Relaxed structures: P4132 Ta3Al2C(110) on Fm-3m CaO(100)

1 cell of Ta3Al2C(110) on 6 of CaO(100), with [001] along [011]; the film is strained by +2.1% and −3.8% in the plane and +1.0% along its normal. The learned potential PET-MAD placed the film on the substrate, for up to three pairs of terminations. DFT then relaxed up to 6 Å on each side of the interface, with the rest of the substrate held and the rest of the film rigid, and the same atoms of each slab alone.

The interface (24 Al, 12 C, 48 Ca, 48 O and 36 Ta atoms), relaxed in r2SCAN+rVV10:
168
Lattice="6.7783 0 0 0 10.1675 0 0 0 46.08" pbc="T T F"
Ca 1.696 1.692 6.595
Ca 5.085 1.692 6.595
O -0.001 3.386 6.626
O 3.389 3.386 6.626
Ca 1.696 5.081 6.595
Ca 5.085 5.081 6.595
O -0.001 6.775 6.626
O 3.389 6.775 6.626
Ca 1.696 8.47 6.595
Ca 5.085 8.47 6.595
O -0.001 10.165 6.626
O 3.389 10.165 6.626
O 1.694 1.694 8.971
O 5.083 1.694 8.971
Ca 0.001 3.388 8.961
Ca 3.39 3.388 8.961
O 1.694 5.084 8.971
O 5.083 5.084 8.971
Ca 0.001 6.777 8.961
Ca 3.39 6.777 8.961
O 1.694 8.473 8.971
O 5.083 8.473 8.971
Ca 0.001 10.166 8.961
Ca 3.39 10.166 8.961
O 0 0 11.353
O 3.389 0 11.353
Ca 1.695 1.695 11.353
Ca 5.084 1.695 11.353
O 0 3.389 11.353
O 3.389 3.389 11.353
Ca 1.695 5.084 11.353
Ca 5.084 5.084 11.353
O 0 6.778 11.353
O 3.389 6.778 11.353
Ca 1.695 8.473 11.353
Ca 5.084 8.473 11.353
Ca 0 0 13.749
Ca 3.389 0 13.749
O 1.695 1.695 13.749
O 5.084 1.695 13.749
Ca 0 3.389 13.749
Ca 3.389 3.389 13.749
O 1.695 5.084 13.749
O 5.084 5.084 13.749
Ca 0 6.778 13.749
Ca 3.389 6.778 13.749
O 1.695 8.473 13.749
O 5.084 8.473 13.749
O 0 0 16.146
O 3.389 0 16.146
Ca 1.695 1.695 16.146
Ca 5.084 1.695 16.146
O 0 3.389 16.146
O 3.389 3.389 16.146
Ca 1.695 5.084 16.146
Ca 5.084 5.084 16.146
O 0 6.778 16.146
O 3.389 6.778 16.146
Ca 1.695 8.473 16.146
Ca 5.084 8.473 16.146
Ca 0 0 18.542
Ca 3.389 0 18.542
O 1.695 1.695 18.542
O 5.084 1.695 18.542
Ca 0 3.389 18.542
Ca 3.389 3.389 18.542
O 1.695 5.084 18.542
O 5.084 5.084 18.542
Ca 0 6.778 18.542
Ca 3.389 6.778 18.542
O 1.695 8.473 18.542
O 5.084 8.473 18.542
Ca 5.109 1.632 20.923
Ca 1.702 1.685 20.924
O 3.423 3.377 20.937
O 6.744 3.402 20.937
Ca 1.687 5.094 20.924
Ca 5.059 5.147 20.923
O 3.39 6.798 20.912
Ca 1.695 8.473 20.895
Ca 5.084 8.473 20.947
O -0.001 10.149 20.913
O 6.751 6.78 20.952
O 3.417 10.166 20.952
O 1.695 8.473 23.145
O 1.728 1.647 23.207
O 1.661 5.132 23.207
Ca 3.6 3.27 23.274
Ca 6.567 3.51 23.274
Ca 3.304 6.939 23.336
Ca 0.086 10.008 23.337
O 5.212 1.462 23.363
O 4.956 5.318 23.362
Ca 6.776 6.854 23.474
O 5.084 8.473 23.51
Ca 3.391 10.093 23.474
Al 1.538 2.042 24.948
Al 1.851 4.738 24.948
C 5.084 3.39 25.335
Ta 5.58 1.366 25.562
Ta 4.587 5.415 25.564
Ta 5.083 8.473 25.922
C 3.345 7.144 26.222
C 0.043 9.803 26.223
Ta 3.389 3.002 26.552
Ta 0.001 3.778 26.552
Ta 1.695 8.474 26.861
Al 6.492 6.521 27.349
Al 3.676 0.259 27.35
Ta 1.095 1.209 27.401
Ta 2.294 5.57 27.402
C 1.695 3.39 27.83
Al 5.39 2.074 28.423
Al 4.778 4.708 28.423
Ta 3.963 7.583 28.472
Ta 6.205 9.364 28.472
Ta 2.837 2.475 29.405
Ta 0.552 4.304 29.406
Al 1.287 7.231 29.462
Al 2.103 9.715 29.461
C 5.083 8.474 30.136
Al 0.365 1.385 30.235
Al 3.025 5.394 30.237
Ta 4.54 0.434 30.602
Ta 5.627 6.349 30.603
Ta 5.083 3.391 31.025
C 3.392 2.088 31.477
C -0.001 4.69 31.478
Ta 3.391 8.016 31.48
Ta 0 8.93 31.475
Ta 1.695 3.387 31.93
Ta 2.24 0.431 32.349
Ta 1.151 6.342 32.353
Al 6.411 1.407 32.719
Al 3.761 5.37 32.722
C 1.694 8.473 32.762
Al 5.451 7.222 33.434
Al 4.716 9.731 33.433
Ta 3.934 2.5 33.585
Ta 6.239 4.274 33.587
Ta 2.846 7.576 34.389
Ta 0.541 9.371 34.389
Al 1.326 2.136 34.543
Al 2.065 4.64 34.544
C 5.083 3.389 35.234
Al 3.023 0.292 35.258
Al 0.367 6.487 35.256
Ta 5.628 1.277 35.605
Ta 4.539 5.504 35.609
Ta 5.084 8.474 36.005
Ta 3.374 2.935 36.503
Ta 0.014 3.844 36.503
C 3.409 7.191 36.481
C 6.759 9.756 36.478
Ta 1.692 8.47 36.906
Ta 1.132 1.236 37.367
Ta 2.256 5.542 37.37
Al 3.776 0.282 37.745
Al 6.388 6.487 37.745
C 1.696 3.389 37.796
Ta 3.971 7.539 38.479
Ta 6.198 9.401 38.477
Al 5.529 2.132 38.591
Al 4.636 4.637 38.594
Ta 2.839 2.53 39.288
Ta 0.549 4.233 39.289
Al 1.355 7.196 39.502
Al 2.033 9.754 39.51

The strained slab of P4132 Ta3Al2C(110) alone (24 Al, 12 C and 36 Ta atoms), relaxed in r2SCAN+rVV10:
72
Lattice="6.7783 0 0 0 10.1675 0 0 0 28" pbc="T T F"
Al 3.055 0.35 6.898
C 5.084 3.393 6.934
Al 0.334 6.435 6.898
Ta 5.596 1.299 7.354
Ta 4.572 5.487 7.355
Ta 5.083 8.476 7.67
C 3.355 7.137 7.922
C 0.034 9.815 7.922
Ta 3.379 2.92 8.062
Ta 0.01 3.865 8.062
Ta 1.695 8.476 8.456
Ta 1.14 1.263 8.932
Ta 2.249 5.522 8.933
Al 3.756 0.282 9.322
C 1.695 3.392 9.306
Al 6.412 6.503 9.322
Al 5.437 2.138 10.015
Al 4.73 4.648 10.016
Ta 3.937 7.57 10.143
Ta 6.23 9.383 10.142
Ta 2.844 2.525 10.98
Ta 0.545 4.26 10.981
Al 1.335 7.23 11.116
Al 2.055 9.72 11.115
Al 0.37 1.409 11.831
Al 3.02 5.375 11.833
C 5.083 8.477 11.759
Ta 4.54 0.436 12.197
Ta 5.627 6.351 12.198
Ta 5.083 3.394 12.621
C 3.391 2.091 13.072
C -0.001 4.693 13.073
Ta 3.391 8.018 13.075
Ta 0 8.932 13.07
Ta 1.695 3.39 13.525
Ta 2.239 0.434 13.944
Ta 1.151 6.345 13.948
Al 6.411 1.409 14.314
Al 3.761 5.373 14.317
C 1.694 8.475 14.357
Al 5.45 7.224 15.029
Al 4.716 9.734 15.028
Ta 3.934 2.503 15.18
Ta 6.239 4.277 15.182
Ta 2.846 7.578 15.984
Ta 0.541 9.374 15.984
Al 1.326 2.138 16.139
Al 2.065 4.643 16.139
C 5.083 3.392 16.829
Al 3.023 0.295 16.853
Al 0.366 6.489 16.852
Ta 5.628 1.28 17.2
Ta 4.539 5.507 17.204
Ta 5.084 8.476 17.6
Ta 3.374 2.937 18.098
Ta 0.014 3.847 18.098
C 3.409 7.194 18.076
C 6.759 9.758 18.073
Ta 1.692 8.473 18.501
Ta 1.132 1.239 18.962
Ta 2.256 5.545 18.965
Al 3.776 0.285 19.34
Al 6.388 6.489 19.34
C 1.696 3.392 19.391
Ta 3.971 7.542 20.074
Ta 6.198 9.403 20.072
Al 5.529 2.134 20.186
Al 4.636 4.64 20.19
Ta 2.839 2.533 20.884
Ta 0.549 4.236 20.884
Al 1.355 7.199 21.097
Al 2.033 9.757 21.105

The interface (24 Al, 12 C, 48 Ca, 48 O and 36 Ta atoms), relaxed in r2SCAN+rVV10:
168
Lattice="6.7783 0 0 0 10.1675 0 0 0 48" pbc="T T F"
Ca 1.696 1.692 7.437
Ca 5.085 1.692 7.437
Ca 1.696 5.081 7.437
Ca 5.085 5.081 7.437
Ca 1.696 8.47 7.437
Ca 5.085 8.47 7.437
O -0.001 3.386 7.468
O 3.389 3.386 7.468
O -0.001 6.775 7.468
O 3.389 6.775 7.468
O -0.001 10.165 7.468
O 3.389 10.165 7.468
O 1.694 1.694 9.813
O 5.083 1.694 9.813
Ca 0.001 3.388 9.803
Ca 3.39 3.388 9.803
O 1.694 5.084 9.813
O 5.083 5.084 9.813
Ca 0.001 6.777 9.803
Ca 3.39 6.777 9.803
O 1.694 8.473 9.813
O 5.083 8.473 9.813
Ca 0.001 10.166 9.803
Ca 3.39 10.166 9.803
O 0 0 12.194
O 3.389 0 12.194
Ca 1.695 1.695 12.194
Ca 5.084 1.695 12.194
O 0 3.389 12.194
O 3.389 3.389 12.194
Ca 1.695 5.084 12.194
Ca 5.084 5.084 12.194
O 0 6.778 12.194
O 3.389 6.778 12.194
Ca 1.695 8.473 12.194
Ca 5.084 8.473 12.194
Ca 0 0 14.591
Ca 3.389 0 14.591
O 1.695 1.695 14.591
O 5.084 1.695 14.591
Ca 0 3.389 14.591
Ca 3.389 3.389 14.591
O 1.695 5.084 14.591
O 5.084 5.084 14.591
Ca 0 6.778 14.591
Ca 3.389 6.778 14.591
O 1.695 8.473 14.591
O 5.084 8.473 14.591
O 0 0 16.987
O 3.389 0 16.987
Ca 1.695 1.695 16.987
Ca 5.084 1.695 16.987
O 0 3.389 16.987
O 3.389 3.389 16.987
Ca 1.695 5.084 16.987
Ca 5.084 5.084 16.987
O 0 6.778 16.987
O 3.389 6.778 16.987
Ca 1.695 8.473 16.987
Ca 5.084 8.473 16.987
Ca 0 0 19.384
Ca 3.389 0 19.384
O 1.695 1.695 19.384
O 5.084 1.695 19.384
Ca 0 3.389 19.384
Ca 3.389 3.389 19.384
O 1.695 5.084 19.384
O 5.084 5.084 19.384
Ca 0 6.778 19.384
Ca 3.389 6.778 19.384
O 1.695 8.473 19.384
O 5.084 8.473 19.384
O 3.424 6.743 21.666
O 6.774 6.76 21.731
Ca 5.022 8.435 21.742
Ca 1.754 8.451 21.729
O 6.758 0.044 21.771
O 3.384 0.075 21.814
Ca 1.698 1.672 21.773
Ca 5.061 1.718 21.803
O 0.003 3.366 21.838
Ca 1.766 5.113 21.758
Ca 5.075 5.122 21.804
O 3.408 3.369 21.892
O 1.728 8.458 23.931
O 1.778 5.112 24.014
Ca 0.132 6.816 24.029
O 4.989 8.45 23.98
Ca 0.169 3.469 24.149
Ca 6.65 9.928 24.053
Ca 3.341 10.056 24.33
Ca 3.368 3.586 24.426
O 5.053 1.92 24.5
O 5.303 5.213 24.47
O 1.486 1.43 24.572
Ca 3.361 6.891 24.669
Al 5.709 5.222 26.38
Ta 0.972 0.884 26.499
Ta 5.342 2.29 26.503
Al 0.115 8.062 26.796
Al 0.974 3.578 27.339
Al 5.114 9.824 27.344
C 3.066 6.645 27.4
Ta 3.591 4.511 27.881
Ta 2.526 8.782 27.871
Ta 3.088 1.557 28.141
Ta 1.314 6.194 28.492
Ta 4.806 7.113 28.496
C 1.338 0.286 28.596
C 4.801 2.856 28.583
Ta 6.468 1.573 29.102
Ta 5.89 4.54 29.458
Ta 0.239 8.767 29.511
Al 1.718 3.558 29.832
C 6.451 6.647 29.849
Al 4.419 9.757 29.843
Al 3.423 5.403 30.541
Al 2.716 7.905 30.539
Ta 1.94 0.668 30.692
Ta 4.208 2.486 30.685
Ta 0.835 5.789 31.501
Ta 5.308 7.529 31.503
Al 6.101 0.33 31.679
Al 0.046 2.833 31.672
C 3.072 1.577 32.331
Al 5.141 4.679 32.368
Al 1.009 8.646 32.373
Ta 2.531 3.706 32.738
Ta 3.617 9.621 32.739
Ta 3.074 6.663 33.162
Ta 1.382 1.12 33.616
Ta 4.769 2.034 33.611
C 1.382 5.36 33.613
C 4.768 7.962 33.614
Ta 6.464 6.659 34.066
Ta 0.23 3.703 34.485
Ta 5.92 9.614 34.489
C 6.463 1.577 34.898
Al 4.401 4.679 34.855
Al 1.751 8.642 34.858
Al 3.441 0.326 35.57
Al 2.706 2.836 35.569
Ta 1.921 5.778 35.718
Ta 4.231 7.541 35.721
Ta 0.825 0.669 36.531
Ta 5.322 2.487 36.531
Al 6.111 5.393 36.654
Al 0.038 7.926 36.656
C 3.073 6.661 37.341
Al 1.04 3.565 37.434
Al 5.108 9.758 37.433
Ta 3.645 4.558 37.71
Ta 2.5 8.768 37.716
Ta 3.075 1.578 38.11
C 1.41 0.293 38.612
C 4.737 2.866 38.609
Ta 1.484 6.178 38.742
Ta 4.662 7.143 38.74
Ta 6.46 1.577 39.071
Ta 5.906 4.566 39.392
Ta 0.242 8.753 39.391
C 6.464 6.661 39.677
Al 1.639 3.472 40.031
Al 4.51 9.845 40.03
Ta 2.001 0.628 40.56
Ta 4.151 2.525 40.558
Al 3.492 5.307 40.58
Al 2.659 8.012 40.583

The strained slab of P4132 Ta3Al2C(110) alone (24 Al, 12 C and 36 Ta atoms), relaxed in r2SCAN+rVV10:
72
Lattice="6.7783 0 0 0 10.1675 0 0 0 28" pbc="T T F"
Al 6.063 5.322 7.008
Al 0.116 8.018 7.009
Ta 0.777 0.629 7.058
Ta 5.402 2.544 7.058
Al 1.151 3.456 7.545
Al 5.028 9.884 7.544
C 3.09 6.67 7.91
Ta 3.655 4.572 8.221
Ta 2.524 8.768 8.221
Ta 3.09 1.586 8.514
Ta 1.326 6.175 8.896
Ta 4.854 7.165 8.895
C 1.37 0.302 9
C 4.809 2.87 9
Ta 6.479 1.586 9.493
Ta 5.92 4.568 9.859
Ta 0.26 8.772 9.86
Al 1.737 3.573 10.167
Al 4.443 9.767 10.167
C 6.479 6.67 10.261
Al 3.44 5.412 10.928
Al 2.739 7.929 10.929
Ta 1.96 0.666 11.069
Ta 4.219 2.506 11.07
Ta 0.859 5.798 11.889
Ta 5.321 7.542 11.889
Al 6.107 0.329 12.049
Al 0.073 2.841 12.049
C 3.088 1.586 12.714
Al 5.157 4.688 12.751
Al 1.025 8.654 12.757
Ta 2.547 3.714 13.122
Ta 3.633 9.629 13.123
Ta 3.089 6.671 13.545
Ta 1.397 1.128 13.999
Ta 4.785 2.042 13.995
C 1.398 5.368 13.997
C 4.784 7.97 13.998
Ta 6.48 6.668 14.449
Ta 0.246 3.712 14.869
Ta 5.935 9.622 14.873
Al 4.417 4.687 15.239
Al 1.767 8.65 15.242
C 6.479 1.585 15.281
Al 3.457 0.334 15.954
Al 2.722 2.844 15.953
Ta 1.937 5.786 16.102
Ta 4.247 7.549 16.105
Ta 0.841 0.677 16.915
Ta 5.337 2.496 16.914
Al 6.126 5.401 17.038
Al 0.054 7.935 17.039
C 3.089 6.669 17.724
Al 1.056 3.573 17.818
Al 5.124 9.767 17.816
Ta 3.661 4.566 18.094
Ta 2.516 8.776 18.1
Ta 3.09 1.586 18.494
C 1.425 0.301 18.996
C 4.752 2.874 18.993
Ta 1.5 6.186 19.126
Ta 4.678 7.151 19.123
Ta 6.476 1.586 19.455
Ta 5.921 4.574 19.776
Ta 0.258 8.761 19.775
C 6.48 6.669 20.06
Al 1.655 3.481 20.414
Al 4.526 9.853 20.414
Ta 2.017 0.637 20.943
Ta 4.166 2.533 20.942
Al 3.508 5.316 20.964
Al 2.675 8.02 20.966

The interface (24 Al, 12 C, 48 Ca, 48 O and 36 Ta atoms), relaxed in r2SCAN+rVV10:
168
Lattice="6.7783 0 0 0 10.1675 0 0 0 48" pbc="T T F"
Ca 1.696 1.692 7.388
Ca 5.085 1.692 7.388
O -0.001 3.386 7.419
O 3.389 3.386 7.419
Ca 1.696 5.081 7.388
Ca 5.085 5.081 7.388
O -0.001 6.775 7.419
O 3.389 6.775 7.419
Ca 1.696 8.47 7.388
Ca 5.085 8.47 7.388
O -0.001 10.165 7.419
O 3.389 10.165 7.419
O 1.694 1.694 9.764
O 5.083 1.694 9.764
Ca 0.001 3.388 9.754
Ca 3.39 3.388 9.754
O 1.694 5.084 9.764
O 5.083 5.084 9.764
Ca 0.001 6.777 9.754
Ca 3.39 6.777 9.754
O 1.694 8.473 9.764
O 5.083 8.473 9.764
Ca 0.001 10.166 9.754
Ca 3.39 10.166 9.754
O 0 0 12.145
O 3.389 0 12.145
Ca 1.695 1.695 12.145
Ca 5.084 1.695 12.145
O 0 3.389 12.145
O 3.389 3.389 12.145
Ca 1.695 5.084 12.145
Ca 5.084 5.084 12.145
O 0 6.778 12.145
O 3.389 6.778 12.145
Ca 1.695 8.473 12.145
Ca 5.084 8.473 12.145
Ca 0 0 14.542
Ca 3.389 0 14.542
O 1.695 1.695 14.542
O 5.084 1.695 14.542
Ca 0 3.389 14.542
Ca 3.389 3.389 14.542
O 1.695 5.084 14.542
O 5.084 5.084 14.542
Ca 0 6.778 14.542
Ca 3.389 6.778 14.542
O 1.695 8.473 14.542
O 5.084 8.473 14.542
O 0 0 16.938
O 3.389 0 16.938
Ca 1.695 1.695 16.938
Ca 5.084 1.695 16.938
O 0 3.389 16.938
O 3.389 3.389 16.938
Ca 1.695 5.084 16.938
Ca 5.084 5.084 16.938
O 0 6.778 16.938
O 3.389 6.778 16.938
Ca 1.695 8.473 16.938
Ca 5.084 8.473 16.938
Ca 0 0 19.335
Ca 3.389 0 19.335
O 1.695 1.695 19.335
O 5.084 1.695 19.335
Ca 0 3.389 19.335
Ca 3.389 3.389 19.335
O 1.695 5.084 19.335
O 5.084 5.084 19.335
Ca 0 6.778 19.335
Ca 3.389 6.778 19.335
O 1.695 8.473 19.335
O 5.084 8.473 19.335
O 3.395 10.136 21.648
Ca 1.668 1.708 21.662
Ca 5.124 1.689 21.667
O 3.415 3.433 21.724
O 0.02 3.458 21.741
Ca 1.652 8.462 21.704
Ca 5.079 8.472 21.746
O 6.755 10.128 21.688
Ca 1.71 5.067 21.757
Ca 5.106 5.097 21.775
O 3.393 6.755 21.809
O 6.766 6.755 21.831
Ca 3.261 0.029 23.922
O 1.713 1.718 23.861
O 5.178 1.706 23.87
O 1.618 8.479 23.975
Ca 3.52 3.192 24.082
Ca 0.013 0.085 24.213
Ca 0.068 3.272 24.248
Ca 3.256 6.852 24.239
Ca 0.032 6.918 24.329
O 4.931 8.511 24.348
O 5.177 5.197 24.414
O 1.876 4.898 24.483
Al 4.543 8.833 26.225
Ta 2.352 4.586 26.503
Ta 4.935 5.351 26.453
Al 3.452 1.003 26.639
Ta 1.528 9.164 27.395
Ta 6.06 0.841 27.525
Al 0.631 6.305 27.543
Al 6.751 3.688 27.569
C 3.708 4.976 28.126
Al 1.693 1.883 28.203
Al 5.826 8.16 28.28
Ta 3.206 7.127 28.396
Ta 4.282 2.866 28.536
Ta 3.784 10.047 29.091
Ta 5.401 5.448 29.448
C 2.075 8.758 29.426
C 5.438 1.219 29.511
Ta 2.053 4.555 29.452
Ta 0.38 10.072 29.949
Ta 6.6 2.871 30.33
Ta 0.891 7.131 30.301
Al 2.428 1.903 30.699
C 0.34 5.004 30.741
Al 5.066 8.081 30.725
Al 4.111 3.753 31.411
Al 3.362 6.249 31.401
Ta 4.901 0.807 31.589
Ta 2.591 9.174 31.569
Ta 1.502 4.111 32.379
Ta 5.979 5.892 32.377
Al 0.722 1.166 32.531
Al 6.764 8.828 32.531
Al 5.808 3.016 33.24
Al 1.676 6.983 33.246
C 3.739 10.082 33.203
Ta 3.198 2.042 33.611
Ta 4.284 7.957 33.612
Ta 3.74 5 34.034
Ta 5.436 0.371 34.484
C 2.049 3.697 34.486
C 5.435 6.299 34.487
Ta 2.048 9.624 34.489
Ta 0.352 4.996 34.939
Ta 0.897 2.04 35.358
Ta 6.586 7.951 35.362
Al 5.064 3.011 35.715
Al 2.42 6.981 35.718
C 0.352 10.08 35.779
Al 3.385 1.157 36.436
Al 4.096 8.84 36.435
Ta 2.594 4.126 36.572
Ta 4.891 5.862 36.575
Ta 5.975 0.81 37.405
Ta 1.505 9.184 37.404
Al 6.772 3.735 37.519
Al 0.711 6.255 37.521
Al 1.687 1.88 38.24
Al 5.794 8.113 38.238
C 3.739 4.997 38.26
Ta 4.3 2.875 38.604
Ta 3.18 7.122 38.609
Ta 3.739 10.08 39.063
Ta 2.02 4.533 39.47
Ta 5.459 5.458 39.474
C 5.393 1.253 39.622
C 2.082 8.743 39.62
Ta 0.351 10.081 39.878
Ta 6.633 2.889 40.195
Ta 0.849 7.099 40.196
Al 2.461 1.988 40.648
Al 5.023 8.005 40.644
C 0.354 4.999 40.664

The strained slab of P4132 Ta3Al2C(110) alone (24 Al, 12 C and 36 Ta atoms), relaxed in r2SCAN+rVV10:
72
Lattice="6.7783 0 0 0 10.1675 0 0 0 28" pbc="T T F"
Al 3.385 1.155 6.852
Al 4.12 8.846 6.852
Ta 2.57 4.305 7.101
Ta 4.936 5.695 7.101
Ta 6.019 0.834 7.899
Al 6.737 3.722 7.91
Al 0.767 6.279 7.91
Ta 1.486 9.166 7.898
Al 1.689 1.88 8.623
C 3.752 5.001 8.634
Al 5.816 8.121 8.624
Ta 4.323 2.859 8.957
Ta 3.181 7.143 8.957
Ta 3.753 10.084 9.482
C 5.446 1.208 9.906
Ta 2.061 4.551 9.901
Ta 5.442 5.451 9.9
C 2.058 8.795 9.905
Ta 0.362 10.084 10.376
Ta 6.611 2.869 10.768
Ta 0.893 7.132 10.767
Al 2.428 1.903 11.134
Al 5.076 8.099 11.134
C 0.362 5.001 11.187
Al 4.124 3.747 11.842
Al 3.379 6.256 11.842
Ta 4.906 0.816 12.007
Ta 2.598 9.184 12.006
Ta 1.513 4.112 12.818
Ta 5.99 5.893 12.816
Al 0.733 1.167 12.969
Al 6.775 8.829 12.97
C 3.75 10.083 13.642
Al 5.819 3.017 13.679
Al 1.687 6.984 13.685
Ta 3.209 2.043 14.049
Ta 4.295 7.958 14.051
Ta 3.751 5.001 14.473
Ta 5.447 0.372 14.923
C 2.06 3.698 14.925
C 5.446 6.3 14.925
Ta 2.059 9.625 14.927
Ta 0.363 4.997 15.377
Ta 0.908 2.041 15.797
Ta 6.597 7.952 15.8
Al 5.075 3.013 16.154
Al 2.431 6.982 16.157
C 0.363 10.082 16.218
Al 3.396 1.158 16.875
Al 4.107 8.841 16.874
Ta 2.605 4.127 17.011
Ta 4.902 5.863 17.014
Ta 5.986 0.811 17.844
Ta 1.516 9.185 17.843
Al 0.005 3.736 17.958
Al 0.722 6.256 17.96
Al 1.698 1.882 18.678
C 3.75 4.998 18.699
Al 5.805 8.114 18.677
Ta 4.311 2.877 19.043
Ta 3.191 7.123 19.048
Ta 3.75 10.081 19.502
Ta 2.031 4.534 19.909
Ta 5.47 5.459 19.912
C 5.404 1.254 20.06
C 2.093 8.744 20.058
Ta 0.362 10.082 20.317
Ta 6.644 2.89 20.634
Ta 0.86 7.1 20.635
Al 2.472 1.99 21.086
C 0.365 5 21.103
Al 5.034 8.007 21.083
